Relaxed crystal structures

Fe3Te (P-3m1), relaxed in r2SCAN:
{"group": "P-3m1", "cell": {"a": 4.142, "c": 9.44}, "sites": [["Fe", "2d", "1/3", "2/3", 0.0386], ["Fe", "2c", 0, 0, 0.1339], ["Fe", "2d", "1/3", "2/3", 0.7958], ["Te", "2d", "1/3", "2/3", 0.3208]]}
